Relaxed structures: LaMg on amorphous HfSiO4

The learned potential PET-MAD made the oxide and the electrode by melting and quenching. DFT then relaxed the atoms toward forces of 0.1 eV/Å.

A periodic stack of oxide and electrode (Hf19La20Mg20O76Si19), relaxed in r2SCAN:
154
Lattice="10.5 0 0 0 10.5 0 0 0 27.2366" pbc="T T T"
O 1.376 0.314 0.196
O 7.055 6.07 0.318
Si 10.463 1.112 0.487
O 5.943 8.575 0.477
O 2.935 8.673 0.506
O 8.56 8 0.834
Hf 6.128 0.126 1.133
Si 7.043 7.51 1.084
O 4.449 6.173 1.228
Hf 10.379 7.49 1.235
O 4.131 0.463 1.56
Hf 2.317 9.898 1.93
O 10.148 1.119 2.045
O 0.568 5.746 1.967
O 3.72 3.759 2.074
O 7.656 10.174 2.216
Si 4.646 5.081 2.383
O 0.367 9.067 2.352
O 6.112 1.747 2.619
O 6.138 4.466 2.67
O 6.735 7.372 2.688
Hf 4.146 2.06 2.864
O 9.129 4.08 2.922
O 9.185 6.718 3.127
Si 10.108 5.327 3.203
Hf 9.262 10.298 3.279
O 2.312 0.967 3.356
Hf 7.468 3.135 3.393
O 3.057 8.775 3.375
O 4.131 5.66 3.834
Si 7.848 7.314 3.856
O 8.66 1.526 4.303
O 8.275 8.747 4.437
O 0.221 5.319 4.701
O 3.868 2.114 4.867
Si 2.578 1.144 4.98
Si 2.993 8.659 4.956
O 7.439 6.344 5.074
O 7.096 3.705 5.217
Si 4.118 6.1 5.356
O 4.23 7.727 5.483
O 1.63 8.011 5.542
O 2.991 10.175 5.637
O 1.251 1.649 5.74
Hf 9.782 1.583 5.974
Si 6.917 5.108 5.971
O 2.82 5.596 6.205
O 5.332 5.429 6.257
Hf 0.893 6.278 6.311
Mg 8.645 9.09 6.388
O 9.384 2.943 7.344
O 7.673 5.032 7.396
La 1.063 9.604 7.564
O 10.325 5.312 7.753
Si 9.028 4.368 8.023
La 3.95 5.121 8.479
Mg 5.987 8.783 8.747
Mg 8.28 0.264 9.206
Mg 8.734 7.807 9.23
Mg 0.918 6.436 9.446
O 8.874 4.069 9.609
La 3.938 1.277 9.727
La 0.555 2.553 9.758
Mg 3.366 8.143 10.073
La 6.753 3.255 10.737
La 0.536 9.541 11.125
Mg 9.51 5.121 11.378
La 5.849 6.504 11.608
La 2.847 4.665 11.788
La 5.778 10.197 11.883
Mg 8.923 1.294 12.45
Mg 2.471 1.301 12.747
La 8.698 8.114 12.843
Mg 3.028 8.197 13.232
Mg 5.043 2.608 13.685
Mg 0.318 3.354 13.67
Mg 0.679 6.556 14.272
La 7.809 4.525 14.36
Mg 5.821 8.026 14.697
Mg 7.272 0.366 14.823
La 0.332 10.1 14.929
Mg 3.868 0.018 15.183
La 3.766 5.316 15.209
La 2.168 2.826 16.422
La 8.807 8.289 16.643
Mg 9.181 2.156 16.747
Mg 5.801 2.289 16.69
La 6.165 5.584 16.895
La 2.865 7.488 17.087
La 10.158 5.461 17.212
Mg 5.754 9.59 17.207
O 8.005 6.56 18.343
Mg 3.818 0.845 18.598
La 0.854 9.641 18.995
La 0.746 2.665 19.744
Si 7.3 6.833 19.771
O 5.963 5.898 19.873
O 6.867 8.39 19.985
O 4.558 10.395 20.357
O 6.091 3.078 20.723
Hf 4.751 4.545 20.71
O 2.668 4.711 20.937
O 8.403 6.505 20.96
O 10.408 8.465 20.96
O 8.898 2.659 21.095
O 7.189 0.701 21.342
Si 7.306 2.328 21.428
O 2.123 9.635 21.426
Hf 6.188 9.571 21.383
Si 3.43 0.067 21.503
Si 9.754 7.118 21.559
O 0.348 5.958 21.771
O 3.103 1.567 21.989
Si 1.582 4.943 22.107
O 0.865 3.449 22.29
O 0.276 0.859 22.649
O 4.891 4.986 22.566
O 4.388 9.769 22.702
Hf 0.661 9.339 22.794
O 6.909 8.528 22.933
Hf 9.506 2.326 23.058
O 7.414 2.666 23.055
O 9.48 7.887 23.055
O 2.229 5.42 23.521
Hf 2.025 2.071 23.62
Si 8.035 7.962 23.918
O 1.65 8.118 24.036
Si 4.265 10.216 24.308
O 2.699 0.286 24.413
O 5.412 0.81 24.447
Hf 4.202 4.839 24.429
O 7.964 6.449 24.418
O 8.586 1.017 24.522
O 3.32 3.078 24.531
O 0.254 2.802 24.663
O 0.181 9.956 24.82
Hf 6.798 2.042 25.103
O 5.846 3.813 25.247
O 8.253 8.993 25.152
Hf 1.456 6.444 25.273
O 5.396 6.356 25.332
O 4.143 9.067 25.423
Si 9.215 10.275 25.395
O 8.428 3.608 25.659
Hf 7.101 5.349 25.765
Hf 1.984 9.22 25.909
Si 10.066 3.595 25.953
O 0.057 5.108 26.024
O 3.079 5.617 26.016
O 0.546 7.792 26.617
Hf 4.158 7.263 26.792
O 9.326 0.233 26.926
O 6.657 1.266 26.897
O 10.439 2.65 27.205

A periodic stack of oxide and electrode (Hf19La20Mg20O76Si19), relaxed in r2SCAN:
154
Lattice="10.5 0 0 0 10.5 0 0 0 26.8481" pbc="T T T"
Hf 9.95 4.538 0.225
O 1.403 4.282 0.297
O 3.789 5.168 0.275
O 2.774 10.107 0.343
O 1.847 7.359 0.396
O 5.237 0.581 0.648
O 8.997 0.828 0.749
Hf 5.715 9.086 0.669
O 3.432 2.51 0.865
O 7.543 8.625 0.944
Si 2.837 4.082 0.959
Hf 1.401 9.119 1.304
O 10.078 2.981 1.744
Hf 8.677 7.191 1.656
Si 9.893 1.398 1.952
O 5.828 3.658 2.032
Hf 4.989 1.926 2.133
O 0.748 0.56 2.205
O 9.616 5.34 2.154
O 7.054 6.136 2.218
O 5.01 8.666 2.472
O 2.809 4.245 2.58
O 10.068 8.318 2.742
Si 6.535 4.807 2.959
O 2.639 9.502 3.218
O 6.415 0.992 3.378
O 9.061 1.517 3.398
Hf 9.692 3.961 3.603
O 7.736 4.014 3.698
Si 4.04 8.793 3.713
O 3.928 1.635 3.842
Si 2.089 4.048 4
Si 7.848 0.683 4.12
O 1.198 2.656 4.094
O 5.45 5.226 4.112
O 8.218 9.613 4.114
Hf 1.755 0.646 4.174
O 0.911 5.142 4.209
Si 9.702 8.89 4.255
O 3.676 7.441 4.525
O 0.206 10.063 4.686
O 4.702 9.752 4.919
O 3.211 4.125 5.144
Hf 5.408 1.428 5.338
O 9.63 7.643 5.27
Si 4.724 4.636 5.412
O 7.441 1.286 5.578
O 9.476 4.418 5.637
O 2.471 0.093 5.945
O 5.545 3.339 5.956
Hf 0.061 6.083 6.029
Si 3.435 7.06 6.102
O 1.935 6.622 6.317
Si 3.834 9.881 6.372
O 4.525 5.871 6.491
O 3.786 8.397 6.989
O 4.763 0.517 7.058
La 8.045 3.481 7.195
Mg 5.265 5.495 8.803
Mg 0.235 5.825 9.172
Mg 7.815 0.914 9.492
La 4.218 0.731 9.768
Mg 8.018 5.495 10.101
Mg 2.939 7.297 10.112
Mg 10.006 2.788 10.169
La 6.385 8.52 10.437
La 0.06 9.489 10.415
Mg 6.219 3.198 10.49
La 2.8 3.832 10.753
La 3.481 9.501 12.421
La 0.832 5.902 12.599
Mg 0.938 1.715 12.668
La 5.086 5.929 12.702
La 8.167 0.606 12.821
La 8.378 7.181 12.88
Mg 5.022 2.147 13.112
La 8.193 3.744 13.104
Mg 0.473 9.103 13.921
Mg 2.599 3.813 14.266
La 6.374 8.971 14.611
La 2.796 0.664 15.439
La 9.946 3.212 15.717
Mg 7.114 5.788 15.94
Mg 9.984 6.888 15.945
La 3.186 7.204 15.922
Mg 9.461 10.291 16.148
Mg 4.727 4.094 16.169
La 6.573 1.395 16.276
La 1.618 4.763 17.67
Mg 7.313 8.515 17.731
Mg 1.161 8.755 17.777
Mg 4.429 9.705 18.038
Mg 1.138 1.354 18.151
La 8.237 2.897 18.487
Mg 4.648 2.365 18.726
La 4.873 6.155 18.934
O 0.693 8.73 19.758
O 0.062 5.758 19.991
O 0.509 0.829 20.165
O 8.092 4.67 20.446
Hf 1.625 6.959 20.388
O 10.263 3.295 20.631
La 6.459 0.103 20.806
Si 0.145 9.828 20.785
O 4.928 2.249 20.854
Si 9.634 4.812 20.906
O 9.048 9.851 21.105
Si 0.615 2.081 21.253
O 2.211 2.36 21.315
Hf 6.433 3.778 21.28
O 5.259 5.451 21.365
O 2.866 8.099 21.62
Si 3.686 1.975 21.879
O 3.751 0.404 22.245
O 1.744 5.912 22.312
Hf 3.815 6.407 22.347
O 0.792 9.6 22.286
O 9.757 5.234 22.473
O 10.448 1.504 22.609
O 7.224 8.634 22.731
O 4.04 3.117 22.993
O 7.174 3.802 23.082
Hf 8.94 9.796 23.142
O 7.248 0.616 23.24
Hf 2.688 9.379 23.166
Si 0.663 5.182 23.32
O 4.669 8.142 23.438
O 1.079 3.643 23.464
Si 6.253 8.143 23.929
O 9.554 8.246 24.107
O 3.517 5.359 24.268
Hf 0.798 1.934 24.389
Si 3.843 3.753 24.477
O 6.574 6.651 24.478
O 2.145 0.427 24.591
O 2.138 7.998 24.616
Si 6.5 0.495 24.664
O 9.654 0.438 24.813
O 4.948 0.859 24.765
Hf 6.896 4.704 24.781
O 0.487 5.745 24.831
O 6.511 9.364 25.111
O 2.744 2.809 25.237
O 5.256 3.721 25.254
Hf 0.226 7.714 25.528
O 7.39 1.375 25.718
O 10.044 2.552 25.921
Si 8.976 1.28 26.03
Hf 3.252 6.714 25.982
Hf 3.527 1.067 26.123
O 8.18 4.328 26.159
O 4.725 7.824 26.432
O 9.538 6.596 26.827
O 0.021 9.211 26.838

A periodic stack of oxide and electrode (Hf19La20Mg20O76Si19), relaxed in r2SCAN:
154
Lattice="10.5 0 0 0 10.5 0 0 0 26.7919" pbc="T T T"
O 3.949 5.862 0.273
O 5.744 9.961 0.288
Hf 10.449 6.246 0.487
Hf 1.155 2.878 0.587
O 1.548 7.481 0.696
O 8.303 9.705 0.797
Si 2.383 8.83 0.915
O 9.765 2.376 1.054
O 6.216 7.468 1.356
Si 5.45 8.923 1.482
O 3.886 8.457 1.595
O 9.207 7.176 1.655
Hf 4.846 6.127 1.908
O 2.42 2.556 2.045
O 7.586 3.119 2.009
O 1.582 9.796 1.957
O 0.553 4.827 2.06
O 4.879 3.921 2.294
Hf 8.3 8.662 2.505
O 4.779 1.364 2.626
Si 3.822 2.633 2.753
O 6.229 9.396 2.81
Si 6.41 3.708 2.927
O 6.713 5.308 3.216
Hf 9.002 2.014 3.273
Si 0.785 10.094 3.333
O 0.237 1.108 3.386
O 7.923 0.445 3.489
O 3.736 6.425 3.48
Si 0.386 5.1 3.635
O 10.007 9.101 3.566
O 9.296 5.139 3.941
Hf 5.917 0.579 4.066
O 6.369 2.781 4.223
O 1.192 6.43 4.171
O 3.537 2.958 4.323
O 7.965 7.424 4.254
Si 7.872 5.819 4.366
O 1.023 3.863 4.536
O 4.448 9.818 4.505
O 1.772 9.903 4.593
Si 2.73 6.536 4.72
O 8.81 2.525 5.185
Si 2.46 3.661 5.298
Si 3.142 9.498 5.335
Mg 9.417 8.408 5.453
O 3.004 7.858 5.623
O 3.013 5.19 5.662
O 7.406 5.147 5.757
O 5.929 1.099 6.13
Hf 7.011 3.091 6.369
O 2.32 2.719 6.595
O 3.276 10.255 6.754
La 10.373 2.016 6.854
O 5.1 3.479 7.024
Hf 4.11 1.664 7.309
Mg 4.104 5.187 7.627
La 6.98 10.384 7.946
Mg 0.981 5.969 8.035
La 8.291 5.994 7.991
Mg 10.095 8.885 8.192
La 3.272 8.541 8.55
La 8.871 3.103 9.665
Mg 1.09 0.365 9.796
La 5.726 3.604 9.823
Mg 6.267 7.697 9.937
La 1.955 3.638 10.166
Mg 8.674 10.221 10.647
La 4.486 0.669 10.661
La 0.206 7.049 11.097
Mg 3.783 6.354 11.298
Mg 7.75 5.668 11.947
Mg 0.088 1.464 12.264
La 2.146 9.297 12.854
La 7.23 1.851 13.098
La 5.763 8.498 13.129
Mg 10.065 4.212 13.538
La 9.087 8.845 13.493
Mg 5.538 4.983 13.746
La 2.865 2.816 13.927
La 2.099 6.651 14.268
Mg 10.315 1.236 15.175
La 4.278 10.087 15.467
La 8.415 6.6 15.572
Mg 0.596 9.05 16.126
Mg 7.672 10.363 16.107
Mg 4.899 6.466 16.348
La 5.351 2.919 16.489
Mg 8.804 3.341 16.465
Mg 2.107 1.361 17.173
La 1.583 4.988 17.244
Mg 2.81 8.091 17.819
Mg 5.495 9.993 18.307
O 1.951 6.596 19.067
La 5.253 6.428 20.025
O 0.563 8.608 20.052
Si 0.911 7.026 20.233
O 10.094 6.085 20.347
O 5.973 9.982 20.399
O 8.782 9.862 20.513
O 7.292 7.581 20.575
O 3.381 0.532 20.879
O 6.607 4.927 20.963
Si 7.396 9.154 20.989
O 0.725 0.539 21.054
Si 10.328 9.672 21.065
O 4.046 8.435 21.246
Si 4.546 9.979 21.328
O 2.032 2.859 21.379
Hf 8.443 5.658 21.545
Si 2.082 1.255 21.585
O 1.67 6.816 21.717
O 8.888 3.714 21.965
O 3.754 5.233 21.972
Hf 1.818 4.615 22.395
O 10.326 9.029 22.529
O 7.172 9.336 22.574
O 5.565 6.677 22.721
Hf 5.807 4.444 22.835
Hf 3.631 7.259 22.913
O 4.862 10.425 22.856
O 8.433 1.163 22.982
O 6.21 2.53 23.016
Si 9.043 2.631 23.141
O 0.028 5.412 23.133
O 8.707 7.065 23.074
O 2.265 0.997 23.292
O 0.141 2.399 23.294
Hf 0.474 7.446 23.524
Hf 6.667 0.714 23.712
O 2.266 8.705 23.659
Hf 6.842 7.662 23.919
O 2.233 3.534 24.054
O 2.371 6.119 24.089
Si 1.423 2.123 24.198
O 4.686 8.269 24.449
O 8.602 3.303 24.611
Hf 8.802 5.464 24.576
Hf 3.559 9.924 24.603
O 4.745 4.119 24.651
O 4.846 1.259 25.054
O 7.157 9.355 25.052
O 10.197 6.957 25.345
Hf 3.021 4.927 25.606
O 1.161 1.726 25.713
Si 4.846 2.777 25.69
O 7.595 1.118 25.826
O 1.207 4.624 26.422
O 2.752 9.655 26.373
O 3.435 3.07 26.469
Si 7.274 10.147 26.453
O 6.145 3.151 26.571
O 8.863 4.917 26.581
Hf 8.134 3.001 26.665

A periodic stack of oxide and electrode (Hf19La20Mg20O76Si19), relaxed in r2SCAN:
154
Lattice="10.5 0 0 0 10.5 0 0 0 26.5052" pbc="T T T"
Hf 3.678 5.177 0.052
O 8.987 1.714 0.269
Si 0.083 1.906 0.466
Hf 4.579 1.681 0.593
O 0.825 0.466 0.726
O 9.836 6.665 0.737
O 3.561 10.168 0.749
O 7.198 7.114 0.946
O 6.44 2.082 1.024
O 8.246 4.092 1.087
Si 7.962 2.524 1.239
O 1.918 4.727 1.327
O 9.541 9.211 1.426
Hf 1.092 6.461 1.667
O 4.143 6.055 1.785
O 0.357 2.695 1.861
O 1.678 8.772 1.93
Si 0.383 9.9 1.87
Hf 8.442 5.804 2.058
Si 3.217 9.481 2.209
O 3.655 1.82 2.311
O 4.501 8.585 2.474
Hf 2.313 3.193 2.68
O 8.404 1.907 2.757
O 6.901 10.104 2.976
O 10.255 5.762 3.083
O 0.247 0.043 3.36
Si 3.929 5.932 3.38
O 7.847 7.399 3.494
O 7.552 4.737 3.562
O 2.321 6.341 3.636
Si 7.409 0.94 3.678
O 4.034 4.296 3.692
O 2.883 10.147 3.684
Hf 5.972 8.477 3.779
Hf 10.412 2.197 3.942
O 6.266 1.889 4.253
O 5.019 6.7 4.28
O 1.3 3.821 4.384
O 10.315 7.944 4.647
Si 8.759 7.514 4.825
O 8.474 0.573 4.886
Hf 0.789 5.791 5.025
Si 3.736 0.016 5.083
Hf 5.071 3.217 5.052
Si 8.04 4.556 5.061
O 5.125 9.713 5.094
O 3.74 1.63 5.306
O 9.132 3.395 5.318
Hf 0.87 9.733 5.25
O 0.884 1.362 5.527
O 8.889 5.994 5.498
O 7.842 8.614 5.662
O 6.697 4.239 5.981
O 2.693 9.846 6.155
Si 8.444 10.083 6.2
Hf 1.979 2.891 6.516
O 3.776 3.881 6.457
O 9.973 9.814 6.599
O 1.019 4.697 6.721
O 7.604 0.288 7.352
La 8.1 2.704 7.823
La 4.906 5.284 7.934
La 3.003 8.988 8.447
La 1.059 5.73 8.838
Mg 4.287 1.981 8.852
Mg 8.037 6.107 9.267
La 6.731 9.78 9.298
La 1.249 1.411 9.913
Mg 10.191 8.661 10.229
Mg 5.498 6.923 10.595
La 6.426 3.324 11.094
Mg 9.784 3.943 11.062
Mg 8.736 1.005 11.355
La 3.126 4.332 11.681
La 2.954 8.277 12.018
La 3.829 0.675 12.116
Mg 8.375 6.522 12.15
Mg 6.911 8.959 12.492
Mg 0.753 2.22 13.153
Mg 0.541 5.958 13.189
La 0.004 9.468 13.528
La 5.152 5.946 13.751
Mg 7.486 0.739 14.097
La 8.55 3.978 14.426
Mg 5.147 9.221 14.791
Mg 2.052 4.048 15.145
La 5.148 2.814 15.314
Mg 2.116 7.27 15.297
La 8.723 7.826 15.505
La 2.673 0.649 15.88
Mg 9.658 0.72 16.3
Mg 6.407 5.852 16.779
Mg 0.118 5.274 17.012
Mg 4.242 7.898 17.27
La 6.593 0.284 17.465
Mg 0.968 8.95 17.58
Mg 7.88 3.402 17.686
La 4.032 3.771 17.951
La 0.543 2.31 19.002
Si 9.303 10.057 19.08
O 10.111 8.499 19.297
O 7.779 9.667 19.762
La 3.406 10.208 19.946
O 6.031 1.032 20.123
O 4.643 3.368 20.213
O 9.918 0.477 20.413
Si 0.301 7.91 20.693
O 0.988 3.615 20.832
O 0.462 6.35 20.884
O 1.604 8.894 20.941
Si 6.797 10.269 20.885
Si 5.658 2.406 21.021
O 5.51 9.218 21.058
O 2.05 0.993 21.397
Hf 2.9 2.929 21.505
O 7.057 3.081 21.475
O 9.89 8.534 21.96
Hf 0.486 10.414 21.963
O 3.233 4.873 22.055
O 4.646 1.871 22.182
O 7.341 0.18 22.327
Hf 0.424 4.859 22.312
O 4.542 7.115 22.365
Si 5.614 8.301 22.434
O 7.132 7.848 22.493
O 8.91 5.518 22.645
Si 4.32 5.611 22.967
Hf 7.521 3.92 23.165
O 5.745 4.909 23.229
O 1.652 3.228 23.294
Hf 8.828 7.374 23.341
O 9.687 3.394 23.451
O 0.202 0.923 23.627
O 5.243 9.337 23.641
O 0.959 6.273 23.714
Si 0.411 2.472 24.034
Hf 6.649 0.512 24.228
O 7.164 2.403 24.326
O 3.49 5.899 24.424
O 2.54 8.455 24.412
Si 2.114 6.902 24.631
O 9.823 8.28 24.802
O 7.557 6.909 25.019
O 4.9 0.648 25.318
Hf 4.09 9.272 25.362
O 7.576 9.847 25.472
O 0.668 2.587 25.639
O 5.132 7.778 25.96
Si 6.345 6.684 26.106
O 5.664 5.253 26.156
O 2.071 6.675 26.251
Hf 8.68 8.383 26.34
O 3.707 3.233 26.373

A periodic stack of oxide and electrode (Hf19La20Mg20O76Si19), relaxed in r2SCAN:
154
Lattice="10.5 0 0 0 10.5 0 0 0 27.2217" pbc="T T T"
O 4.184 7.803 0.339
O 9.858 2.38 0.401
O 6.92 4.263 0.423
Si 5.739 3.327 0.936
O 9.232 10.011 1.121
O 4.363 4.215 1.168
O 7.196 7.022 1.517
O 9.221 5.521 1.565
Si 1.38 9.153 1.614
Hf 0.706 5.434 1.805
O 2.795 5.948 1.761
Hf 7.559 8.949 1.823
Si 4.35 8.471 1.863
Hf 9.796 1.302 2.018
O 2.949 9.245 2.008
O 5.659 9.42 1.995
O 0.635 7.763 2.085
O 1.845 3.673 2.165
O 0.925 0.114 2.276
Si 3.222 4.471 2.311
O 6.032 2.763 2.428
O 7.971 1.068 2.881
O 4.458 7.388 3.036
Hf 7.961 5.957 3.221
O 8.647 7.996 3.403
Si 7.183 2.364 3.503
O 8.247 3.63 3.643
O 0.074 1.964 3.827
O 0.986 5.803 3.835
O 3.749 4.515 3.855
Hf 0.089 7.59 4.182
O 1.376 9.069 4.233
Hf 1.54 0.479 4.36
Hf 10.298 3.973 4.384
O 6.398 5.796 4.381
O 3.395 0.919 4.841
O 9.242 5.868 4.819
Hf 4.697 6.598 4.766
O 6.499 2.027 4.958
O 1.605 3.591 5.429
Si 3.067 4.245 5.371
O 4.975 8.193 5.84
O 3.356 5.685 6.048
Hf 4.818 1.449 6.07
O 0.759 0.247 6.213
O 4.114 3.302 6.17
O 0.046 8.056 6.224
Mg 7.58 2.9 6.623
O 2.555 8.848 6.752
Si 4.127 8.75 7.107
Si 0.95 9.249 7.093
La 9.094 6.341 7.197
O 4.727 10.288 7.382
La 0.414 2.292 7.554
O 4.44 7.829 8.402
La 4.179 4.175 8.528
La 6.876 0.127 8.865
Mg 6.144 6.936 8.996
Mg 3.558 0.796 9.057
La 8.012 4.092 9.557
Mg 0.672 9.744 9.711
Mg 0.736 5.762 9.974
Mg 3.303 7.861 10.041
Mg 8.687 7.787 10.332
La 1.645 2.708 11.154
Mg 5.454 2.1 11.357
La 8.846 1.093 11.578
Mg 5.722 5.1 12.079
La 6.13 8.549 12.374
La 3.156 10.22 12.416
Mg 0.016 8.407 12.528
La 9.478 4.562 12.846
La 2.506 6.047 12.904
Mg 6.192 1.179 14.19
La 0.671 1.151 14.341
La 3.491 3.311 14.402
Mg 8.469 9.813 14.363
Mg 6.774 4.223 14.935
La 5.266 7.258 15.14
La 8.976 6.933 15.369
La 1.576 7.661 15.39
Mg 3.687 10.487 15.834
Mg 0.589 4.323 15.92
La 8.757 1.884 16.631
Mg 5.372 2.473 17.116
La 6.681 9.659 17.056
Mg 3.391 5.152 17.259
Mg 10.307 9.46 17.8
Mg 3.321 8.312 18.059
La 2.055 1.89 18.296
La 6.936 5.535 18.336
Mg 0.789 6.186 18.311
O 9.728 9.051 19.747
O 7.993 4.385 20.28
Hf 3.502 4.782 20.283
O 5.384 5.446 20.3
O 7.702 7.101 20.256
O 1.565 1.021 20.605
O 3.314 2.831 20.645
Si 9.069 7.877 20.676
Hf 10.192 0.276 20.855
O 10.237 6.793 21.005
O 9.113 1.917 21.06
Si 8.852 3.48 21.308
O 1.995 5.55 21.275
Si 2.8 1.561 21.55
O 10.232 4.225 21.691
Hf 6.853 5.607 21.681
O 3.956 0.452 21.752
Si 0.511 5.655 21.906
O 8.746 8.935 21.94
O 6.18 8.864 22.51
O 7.734 3.717 22.577
O 0.379 10.334 22.652
O 6.641 1.315 22.848
O 2.306 1.953 23.038
O 5.382 5.588 23.03
O 7.849 6.783 22.957
Si 7.63 8.37 22.999
Hf 5.235 10.487 23.158
O 0.505 6.009 23.469
Si 7.065 2.632 23.679
O 3.296 4.198 23.712
Si 4.787 4.674 24.198
Si 0.713 9.986 24.17
Si 2.387 2.984 24.281
O 5.812 3.409 24.319
O 7.782 8.948 24.541
O 2.314 9.923 24.453
O 0.872 3.341 24.657
O 0.12 8.531 24.703
O 4.841 0.913 24.825
O 8.185 2.322 24.779
O 5.167 8.88 25.18
O 10.358 0.432 25.259
Hf 0.429 6.485 25.369
O 2.402 7.236 25.624
O 3.052 2.515 25.696
Hf 9.801 2.887 25.719
O 4.554 5.242 25.686
Si 6.653 8.426 25.68
O 9.362 4.856 25.839
O 6.802 6.856 25.909
Hf 3.254 9.121 25.988
Si 4.223 1.493 26.183
Hf 9.6 9.347 26.412
O 9.517 7.346 26.617
O 1.316 5.4 26.943
O 7.403 9.198 26.931
O 3.588 0.268 27.01
Hf 3.294 6.015 26.953
O 5.359 2.189 27.102
Hf 8.034 5.831 27.09
O 1.175 9.227 27.206

A periodic stack of oxide and electrode (Hf19La20Mg20O76Si19), relaxed in r2SCAN:
154
Lattice="10.5 0 0 0 10.5 0 0 0 26.3615" pbc="T T T"
O 5.447 4.003 0.033
Si 3.85 4.329 0.174
O 7.474 5.556 0.194
Si 6.635 6.962 0.217
O 3.484 8.555 0.167
Si 3.094 10.125 0.241
Si 7.047 3.991 0.324
O 3.4 5.899 0.346
O 7.577 8.176 0.654
O 0.365 6.144 0.751
O 6.931 0.507 0.904
Si 0.11 10.452 0.917
O 4.233 0.481 0.977
Si 3.853 7.267 1.135
O 1.76 10.456 1.202
O 5.442 6.98 1.327
O 3.471 3.572 1.559
O 7.663 3.404 1.686
O 9.879 9.249 1.67
O 10.234 1.282 1.772
Si 5.561 0.574 1.887
Hf 7.961 9.433 2.107
O 0.636 3.433 2.328
O 3.125 7.591 2.513
Hf 0.593 5.397 2.584
O 5.821 9.659 2.69
Hf 9.135 2.801 2.84
O 5.39 1.717 2.96
Hf 1.44 1.457 3.1
Si 3.495 3.948 3.12
O 8.225 0.741 3.336
O 2.524 5.207 3.36
O 9.45 4.714 3.634
O 7.763 8.407 3.812
O 2.946 2.581 3.867
O 4.896 4.147 3.893
O 0.78 6.831 4.082
O 5.2 7.07 4.303
O 1.716 10.49 4.263
O 0.035 2.027 4.473
Hf 3.057 7.128 4.489
Hf 5.697 8.976 4.635
O 7.929 2.829 4.672
Si 7.758 1.181 4.829
Hf 4.823 2.145 4.934
O 7.72 6.122 5.137
O 3.815 9.043 5.109
O 6.279 0.606 5.198
Si 8.064 7.705 5.255
Hf 5.649 5.376 5.504
Si 0.37 7.165 5.63
Hf 8.969 4.498 5.704
O 9.545 8.091 5.726
O 3.661 5.778 5.848
O 8.801 0.756 5.987
O 1.712 7.973 6.037
Si 10.187 1.63 6.051
O 3.632 1.191 6.193
O 5.546 3.412 6.239
O 6.902 8.359 6.179
Hf 2.42 10.141 6.161
O 10.465 5.766 6.374
O 0.776 0.734 6.808
O 9.924 3.058 6.785
Mg 3.623 5.594 7.836
La 6.568 3.646 8.423
La 6.757 6.981 8.59
La 0.152 4.819 8.831
La 3.401 1.983 9.059
Mg 2.76 8.331 9.066
La 0.555 0.359 9.351
La 5.438 10.058 9.983
La 8.766 8.36 10.643
Mg 8.317 1.803 10.916
La 3.83 5.324 11.018
Mg 8.157 5.068 11.405
La 0.801 3.289 11.715
Mg 5.48 2.521 11.889
La 1.405 7.233 11.985
Mg 5.927 7.615 12.379
La 3.213 0.104 12.452
Mg 10.08 0.072 12.74
Mg 6.965 10.459 13.117
Mg 3.229 3.407 14.041
Mg 8.914 7.596 13.954
Mg 9.177 2.577 14.303
Mg 0.461 5.284 14.696
La 6.776 4.731 14.755
La 3.5 6.654 14.833
La 1.206 9.074 15.136
Mg 6.454 8.301 15.427
Mg 8.405 0.19 15.801
La 4.773 0.687 15.763
La 1.115 2.183 16.694
Mg 4.184 3.754 16.906
Mg 9.416 4.78 17.107
La 9.489 8.047 17.655
Mg 3.311 8.71 17.732
Mg 1.795 5.692 17.776
La 5.774 6.319 18.049
Mg 6.25 9.626 18.272
La 7.534 2.51 18.361
Mg 4.211 1.379 18.866
O 8.769 4.21 19.623
Si 8.415 5.891 19.564
O 10.203 8.693 19.887
O 0.022 1.86 20.025
Hf 0.213 3.993 20.014
O 6.835 5.78 20.281
La 1.516 10.206 20.274
O 3.038 1.673 20.445
O 8.14 1.023 20.942
O 9.61 6.168 20.879
Si 10.207 7.681 21.148
O 6.534 2.994 21.224
O 4.154 4.1 21.176
Si 9.638 1.563 21.369
Si 3.108 2.924 21.45
O 1.291 7.642 21.6
O 1.654 3.711 21.7
Hf 5.894 4.873 21.744
Si 6.882 1.571 21.865
O 5.612 0.602 22.034
O 9.536 3.035 22.066
O 10.415 0.443 22.234
O 9.385 8.382 22.362
O 2.375 9.958 22.644
O 4.738 6.318 22.832
O 6.922 7.841 22.912
O 3.312 2.285 22.982
O 7.246 4.822 23.229
Hf 2.482 7.723 23.166
Hf 4.14 0.36 23.359
O 7.587 1.803 23.362
Si 5.521 7.492 23.629
Si 8.341 8.281 23.588
O 4.387 8.688 23.564
Hf 8.634 3.661 23.764
Hf 1.684 3.752 23.859
Hf 0.866 0.131 24.032
O 1.875 5.958 23.954
O 0.73 2.088 24.24
O 8.059 9.706 24.321
O 10.292 4.631 24.453
O 1.127 8.367 24.478
O 8.978 7.218 24.634
O 5.458 0.627 24.824
O 2.738 0.18 25.118
Hf 7.287 0.798 25.171
Hf 0.247 6.54 25.183
O 5.87 7.16 25.167
O 2.994 3.74 25.329
O 7.748 2.983 25.556
O 10.244 0.052 25.733
